Relaxed point defects in CaV2O6 (C2/m)

Each is one defect in a periodic cell, named by the atoms that it adds and removes. Nearby atoms may have rearranged, and its site needn't be the most stable one. Unless it was free, the lattice is the bulk crystal's, which may come from another functional.

One O vacancy (Ca8O47V16, net moment 2 μB), relaxed in r2SCAN:
71
Lattice="1.7377 7.2729 -6.918 -1.7377 7.2729 6.918 4.899 0 20.8641" pbc="T T T"
Ca 0.063 3.63 0.056
Ca 0.063 10.916 0.056
Ca -0.022 7.273 0.157
O 1.279 5.489 0.824
O 1.279 9.056 0.824
V 2.119 5.459 2.29
V 2.119 9.087 2.29
O 1.74 3.667 2.71
O 1.755 7.273 2.733
O 1.74 10.878 2.71
O 1.345 1.841 4.104
O 1.345 12.705 4.104
O 1.566 5.464 4.192
O 1.566 9.082 4.192
V 1.2 3.631 4.634
V 1.2 10.914 4.634
V 1.228 7.273 4.651
O -0.354 7.273 5.008
O -0.359 3.731 5.077
O -0.359 10.814 5.077
O 2.16 3.585 6.015
O 2.16 10.961 6.015
O 2.108 7.273 6.085
Ca 3.291 5.439 6.925
Ca 3.291 9.107 6.925
O -0.52 5.516 7.795
O -0.52 9.029 7.795
O 4.442 7.273 7.915
O 1.959 5.27 8.814
O 1.959 9.276 8.814
O 1.973 1.813 8.903
O 1.973 12.733 8.903
V 0.389 5.443 9.2
V 0.389 9.103 9.2
V 5.359 7.273 9.315
O 0.372 7.273 9.668
O 4.836 7.273 11.238
V -0.237 7.273 11.541
V 4.529 5.442 11.675
V 4.529 9.104 11.675
O 2.95 5.439 12.036
O 2.95 9.107 12.036
O 3.064 1.751 12.078
O 3.064 12.795 12.078
O 5.419 5.417 13.098
O 0.475 7.273 13.077
O 5.419 9.129 13.098
Ca 1.612 5.457 13.948
Ca 6.616 7.273 13.885
Ca 1.612 9.089 13.948
O 2.801 3.607 14.783
O 2.892 7.273 14.766
O 2.801 10.938 14.783
O 5.264 3.573 15.832
O 5.264 10.973 15.832
O 5.352 7.273 15.865
V 3.686 3.618 16.204
V 3.761 7.273 16.195
V 3.686 10.928 16.204
O 3.426 5.449 16.65
O 3.426 9.097 16.65
O 3.353 1.811 16.699
O 3.353 12.734 16.699
O 3.103 3.646 18.105
O 3.223 7.273 18.087
O 3.103 10.899 18.105
V 2.887 5.461 18.566
V 2.887 9.085 18.566
O 3.844 5.474 19.95
O 3.844 9.071 19.95
O 3.464 7.273 22.758
